Relaxed structures: Ba2CuAuO4

In Ba2CuAuO4, a fraction x of the Cu atoms was replaced by Ag. Every composition used one cell of 16 atoms with 2 of these sites, and the atoms and the lattice relaxed.

Ba2CuAuO4 (P4/mmm), relaxed in r2SCAN (VASP):
{"group": "P4/mmm", "cell": {"a": 3.829, "c": 9.183}, "sites": [["Au", "1d", 0.5, 0.5, 0.5], ["Ba", "2g", 0, 0, 0.2189], ["Cu", "1c", 0.5, 0.5, 0], ["O", "2f", 0, 0.5, 0], ["O", "2h", 0.5, 0.5, 0.285]]}

Ba2CuAuO4 (P4/mmm), relaxed in PBEsol (Quantum ESPRESSO):
{"group": "P4/mmm", "cell": {"a": 3.807, "c": 9.134}, "sites": [["Au", "1d", 0.5, 0.5, 0.5], ["Ba", "2g", 0, 0, 0.2188], ["Cu", "1c", 0.5, 0.5, 0], ["O", "2f", 0, 0.5, 0], ["O", "2h", 0.5, 0.5, 0.2848]]}

Ba2CuAuO4 (P4/mmm), relaxed in GAM (VASP):
{"group": "P4/mmm", "cell": {"a": 3.926, "c": 9.513}, "sites": [["Au", "1d", 0.5, 0.5, 0.5], ["Ba", "2g", 0, 0, 0.2147], ["Cu", "1c", 0.5, 0.5, 0], ["O", "2f", 0, 0.5, 0], ["O", "2h", 0.5, 0.5, 0.2905]]}

Ba4CuAgAu2O8 (I4/mmm), relaxed in PBEsol (Quantum ESPRESSO):
{"group": "I4/mmm", "cell": {"a": 5.524, "c": 18.136}, "sites": [["Ag", "2a", 0, 0, 0], ["Au", "4e", 0, 0, 0.2503], ["Ba", "8g", 0, 0.5, 0.1094], ["Cu", "2b", 0, 0, 0.5], ["O", "4e", 0, 0, 0.1419], ["O", "4e", 0, 0, 0.3586], ["O", "8h", 0.2385, 0.2385, 0.5]]}

Ba4CuAgAu2O8 (I4/mmm), relaxed in GAM (VASP):
{"group": "I4/mmm", "cell": {"a": 5.721, "c": 18.842}, "sites": [["Ag", "2a", 0, 0, 0], ["Au", "4e", 0, 0, 0.2493], ["Ba", "8g", 0, 0.5, 0.1062], ["Cu", "2b", 0, 0, 0.5], ["O", "4e", 0, 0, 0.1438], ["O", "4e", 0, 0, 0.3542], ["O", "8h", 0.2363, 0.2363, 0.5]]}

Ba2AgAuO4 (P4/mmm), relaxed in r2SCAN (VASP):
{"group": "P4/mmm", "cell": {"a": 4.018, "c": 9.099}, "sites": [["Ag", "1c", 0.5, 0.5, 0], ["Au", "1d", 0.5, 0.5, 0.5], ["Ba", "2g", 0, 0, 0.2205], ["O", "2f", 0, 0.5, 0], ["O", "2h", 0.5, 0.5, 0.2826]]}

Ba2AgAuO4 (P4/mmm), relaxed in PBEsol (Quantum ESPRESSO):
{"group": "P4/mmm", "cell": {"a": 4.008, "c": 9.031}, "sites": [["Ag", "1c", 0.5, 0.5, 0], ["Au", "1d", 0.5, 0.5, 0.5], ["Ba", "2g", 0, 0, 0.2191], ["O", "2f", 0, 0.5, 0], ["O", "2h", 0.5, 0.5, 0.2824]]}

Ba2AgAuO4 (P4/mmm), relaxed in GAM (VASP):
{"group": "P4/mmm", "cell": {"a": 4.146, "c": 9.363}, "sites": [["Ag", "1c", 0.5, 0.5, 0], ["Au", "1d", 0.5, 0.5, 0.5], ["Ba", "2g", 0, 0, 0.2123], ["O", "2f", 0, 0.5, 0], ["O", "2h", 0.5, 0.5, 0.2883]]}
